Relaxed structures: Fm-3m K2Te(111) on P3121 AlPO4(0001)

3 cells of K2Te(111) on 4 of AlPO4(0001), with [1-21] along [11-20]; the film is strained by −1.8% and −1.8% in the plane and +1.5% along its normal. The learned potential PET-MAD placed the film on the substrate, for up to three pairs of terminations. DFT then relaxed up to 6 Å on each side of the interface, with the rest of the substrate held and the rest of the film rigid, and the same atoms of each slab alone.

The interface (24 Al, 24 K, 96 O, 24 P and 12 Te atoms), relaxed in r2SCAN+rVV10:
180
Lattice="-9.7838 0 0 4.8919 -8.473 0 0 0 53.76" pbc="T T F"
O -2.361 -8.274 7.222
O -4.807 -4.038 7.222
O 2.926 -8.211 7.48
O 0.48 -3.975 7.48
P -5.176 -4.503 8.546
P -7.622 -0.267 8.546
Al 4.187 -7.574 8.564
O -5.957 -5.863 8.605
O -1.262 -5.642 8.575
P -0.474 -4.415 8.636
Al 1.741 -3.338 8.564
O -8.403 -1.627 8.605
O -3.708 -1.406 8.575
P -2.92 -0.179 8.636
O -3.867 -7.634 9.174
O 1.276 -7.395 9.181
O -6.313 -3.398 9.174
O -1.17 -3.158 9.181
O -4.122 -4.649 9.669
O 0.852 -4.548 9.713
O -6.568 -0.412 9.669
O -1.594 -0.312 9.713
Al -3.585 -6.176 10.356
Al 1.243 -6.166 10.4
Al -6.031 -1.939 10.356
Al -1.204 -1.93 10.4
O -2.103 -5.99 11.189
O 2.772 -5.958 11.197
O -4.549 -1.753 11.189
O 0.326 -1.721 11.197
O -4.697 -6.685 11.629
O -7.143 -2.448 11.629
O 0.216 -6.67 11.701
O -2.23 -2.434 11.701
P -1.178 -6.508 12.281
P 3.709 -6.5 12.269
P -3.624 -2.271 12.281
P 1.263 -2.264 12.269
O -1.656 -7.855 12.803
O 3.236 -7.855 12.803
O -4.102 -3.619 12.803
O 0.79 -3.619 12.803
O -6.046 -5.511 13.437
O -1.154 -5.511 13.437
O -8.492 -1.275 13.437
O -3.6 -1.275 13.437
Al -5.081 -4.237 14.106
Al -0.189 -4.237 14.106
Al -7.526 0 14.106
Al -2.635 0 14.106
O -3.6 -7.198 14.775
O 1.292 -7.198 14.775
O -6.046 -2.962 14.775
O -1.154 -2.962 14.775
O -4.102 -4.854 15.409
O 0.79 -4.854 15.409
O -6.548 -0.618 15.409
O -1.656 -0.618 15.409
P -3.573 -6.189 15.92
P 1.319 -6.189 15.92
P -6.019 -1.952 15.92
P -1.127 -1.952 15.92
O -2.153 -5.979 16.431
O 2.739 -5.979 16.431
O -4.599 -1.743 16.431
O 0.293 -1.743 16.431
O -4.434 -6.717 17.065
O 0.458 -6.717 17.065
O -6.88 -2.48 17.065
O -1.988 -2.48 17.065
Al -1.129 -6.518 17.734
Al 3.763 -6.518 17.734
Al -3.575 -2.282 17.734
Al 1.317 -2.282 17.734
O -1.75 -7.992 18.403
O 3.142 -7.992 18.403
O -4.196 -3.755 18.403
O 0.696 -3.755 18.403
O -5.975 -5.362 19.036
O -1.083 -5.362 19.036
O -8.421 -1.125 19.036
O -3.529 -1.125 19.036
P -5.083 -4.237 19.547
P -0.191 -4.237 19.547
P -7.529 0 19.547
P -2.638 0 19.547
O -3.529 -7.348 20.059
O 1.363 -7.348 20.059
O -5.975 -3.111 20.059
O -1.083 -3.111 20.059
O -4.196 -4.718 20.692
O 0.696 -4.718 20.692
O -6.642 -0.481 20.692
O -1.75 -0.481 20.692
Al -3.575 -6.191 21.361
Al 1.317 -6.191 21.361
Al -6.021 -1.955 21.361
Al -1.129 -1.955 21.361
O -1.988 -5.993 22.03
O 2.904 -5.993 22.03
O -4.434 -1.756 22.03
O 0.458 -1.756 22.03
O -4.599 -6.73 22.664
O 0.293 -6.73 22.664
O -7.045 -2.494 22.664
O -2.153 -2.494 22.664
P -6.008 -6.476 23.192
P -1.108 -6.456 23.197
P -3.569 -2.258 23.185
P -8.454 -2.203 23.197
O -1.58 -7.781 23.802
O 3.261 -7.796 23.763
O -4.054 -3.586 23.754
O 0.787 -3.467 23.874
O -8.508 -1.086 24.235
O -5.994 -5.406 24.281
O -1.131 -5.373 24.278
O -3.597 -1.183 24.264
Al -2.714 -8.318 25.005
Al 2.146 -8.345 24.999
Al -5.056 -4.182 25.073
Al -0.365 -4.027 25.056
O 1.318 -6.859 25.465
O -5.915 -2.703 25.519
O -3.403 -6.869 25.621
O -1.422 -2.883 25.836
O -4.068 -4.66 26.445
O -1.857 -0.475 26.385
O 0.502 -4.692 26.503
O -7.034 -0.689 26.454
P -5.869 -1.664 26.622
P 1.545 -5.933 26.661
O -4.574 -0.812 26.751
P -3.4 -5.984 26.878
O 2.927 -5.49 26.921
P -1.473 -1.852 26.996
O -1.94 -5.598 27.308
O -0.214 -1.744 27.772
O 0.832 -6.543 27.922
O -4.046 -6.647 28.047
O -5.833 -2.33 28.028
O -2.658 -2.264 27.959
Al -0.423 -5.271 28.091
Al -4.197 -1.53 28.378
K 3.405 -7.456 28.679
K -8.072 -0.679 29.004
K -3.605 -4.505 29.567
Te -0.212 -4.304 30.45
Te -4.519 -1.15 30.876
Te -4.692 -7.041 31.504
K -6.658 -4.293 31.856
K -1.363 -1.434 32.131
K -1.446 -7.026 32.23
K -4.797 -7.078 34.661
K 0.095 -4.254 34.661
K -4.797 -1.43 34.661
Te -1.537 -7.081 35.875
Te -6.429 -4.257 35.875
Te -1.537 -1.432 35.875
K 1.723 -7.081 37.093
K -3.169 -4.256 37.093
K -8.061 -1.432 37.093
K -1.536 -7.078 39.424
K -6.428 -4.254 39.424
K -1.536 -1.43 39.424
Te 1.724 -7.081 40.638
Te -3.168 -4.257 40.638
Te -8.06 -1.432 40.638
K -4.8 -7.081 41.856
K 0.092 -4.256 41.856
K -4.8 -1.432 41.856
K 1.737 -7.074 44.175
K -3.154 -4.25 44.175
K -8.046 -1.426 44.175
Te -4.797 -7.079 45.42
Te 0.095 -4.255 45.42
Te -4.797 -1.431 45.42
K -1.536 -7.081 46.587
K -6.428 -4.256 46.587
K -1.536 -1.432 46.587

The strained slab of Fm-3m K2Te(111) alone (24 K and 12 Te atoms), relaxed in r2SCAN+rVV10:
36
Lattice="-9.7838 0 0 4.8919 -8.473 0 0 0 30.24" pbc="T T F"
K 1.687 -7.071 6.805
K -3.206 -4.242 6.799
K -8.095 -1.426 6.801
Te -4.832 -7.074 7.961
Te 0.059 -4.245 7.957
Te -4.837 -1.423 7.96
K -1.569 -7.068 9.21
K -6.456 -4.248 9.207
K -1.568 -1.427 9.211
K -4.823 -7.059 11.515
K 0.069 -4.234 11.515
K -4.823 -1.41 11.515
Te -1.563 -7.062 12.728
Te -6.455 -4.237 12.728
Te -1.563 -1.413 12.728
K 1.697 -7.061 13.946
K -3.195 -4.237 13.946
K -8.087 -1.412 13.946
K -1.562 -7.059 16.278
K -6.454 -4.234 16.278
K -1.562 -1.41 16.278
Te 1.698 -7.062 17.491
Te -3.194 -4.237 17.491
Te -8.085 -1.413 17.491
K -4.825 -7.061 18.709
K 0.067 -4.237 18.709
K -4.825 -1.412 18.709
K 1.712 -7.055 21.029
K -3.18 -4.231 21.029
K -8.072 -1.406 21.029
Te -4.823 -7.06 22.274
Te 0.069 -4.236 22.274
Te -4.823 -1.411 22.274
K -1.562 -7.061 23.441
K -6.454 -4.237 23.441
K -1.562 -1.413 23.441
